Relaxed structures: Cd0.4375Mg0.5625S/Zn0.5625Mg0.4375S0.5625Se0.4375 on GaAs(001)

Each layer is strained to the substrate's lattice, and an alloy is one quasirandom cell.

A superlattice of the two layers (Cd10Mg26S36Se12Zn12), relaxed in r2SCAN:
96
Lattice="7.9917 0 0 0 7.9917 0 0 0 34.2778" pbc="T T T"
Cd 7.989 0 0.823
Mg 3.984 4.023 0.814
Cd 7.986 3.998 0.817
Mg 3.986 7.96 0.823
S 5.921 4.002 2.289
S 2.057 4.07 2.276
S 2.054 7.926 2.294
S 5.927 7.983 2.304
Cd 2.033 2.01 3.739
Mg 5.973 2.003 3.686
Mg 2.008 5.989 3.749
Mg 5.965 5.986 3.703
S 7.918 2.058 5.141
S 7.971 5.921 5.084
S 4.087 2.002 5.221
S 4 5.994 5.152
Mg 4.024 4.017 6.579
Mg 7.973 4.008 6.592
Mg 4.011 7.975 6.568
Cd 7.956 7.966 6.58
S 2.01 3.998 7.942
S 5.989 4.07 8.014
S 2.058 7.988 7.995
S 5.912 7.925 8.068
Cd 2.038 2.014 9.51
Cd 5.957 2.017 9.494
Cd 2.043 5.977 9.527
Mg 5.958 5.983 9.513
S 7.927 5.993 10.915
S 7.987 1.999 10.985
S 4.003 1.998 11.111
S 4.074 5.989 11.052
Mg 4.024 4.009 12.47
Cd 7.954 4.02 12.489
Mg 4.027 7.974 12.479
Cd 7.961 7.968 12.487
S 2.059 4.063 13.885
S 2.056 7.921 13.903
S 5.936 0.002 14.011
S 5.923 3.993 13.996
Cd 2.011 2.007 15.346
Mg 5.997 2.008 15.404
Mg 2.006 5.98 15.355
Mg 5.974 5.984 15.396
S 0.017 5.941 16.76
S 3.969 6.002 16.778
S 4.04 1.995 16.855
S 7.967 2.044 16.853
Zn 0.043 4.029 18.133
Mg 3.932 4.024 18.186
Mg 0.06 7.952 18.158
Mg 3.938 7.972 18.207
S 1.913 4.039 19.554
Se 6.064 4.023 19.576
S 1.979 7.948 19.649
Se 6.015 7.961 19.65
Zn 1.966 5.96 20.914
Mg 1.913 2.029 20.974
Zn 6.025 5.968 21.03
Mg 6.076 2.017 21.128
Se 3.972 5.919 22.353
Se 0.029 5.983 22.43
S 0.047 2.013 22.537
Se 3.954 2.053 22.477
Zn 0.066 0.038 23.799
Zn 0.018 3.964 23.843
Zn 4.013 4.023 23.897
Mg 3.937 7.945 23.872
S 1.989 4.046 25.118
Se 6.084 0.014 25.236
S 6.028 3.981 25.162
S 1.915 7.951 25.207
Zn 1.908 5.963 26.435
Mg 1.969 2.037 26.494
Zn 6.088 5.905 26.506
Zn 6.027 2.086 26.581
S 4.021 2.019 27.817
S 0.029 5.905 27.839
Se 3.974 5.983 27.756
S 7.97 2.077 27.913
Mg 3.945 0.045 29.231
Zn 0.053 4.021 29.234
Mg 0.042 7.959 29.183
Mg 3.929 3.962 29.26
S 1.932 4.024 30.655
Se 6.047 4.015 30.653
S 1.981 7.963 30.663
Se 6.002 7.969 30.683
Zn 2.005 5.991 31.956
Mg 1.923 1.995 32.06
Zn 5.966 5.982 32.076
Mg 6.047 2 32.195
Se 0.018 5.997 33.403
Se 3.958 5.99 33.47
S 0.028 1.997 33.561
Se 3.95 1.995 33.598
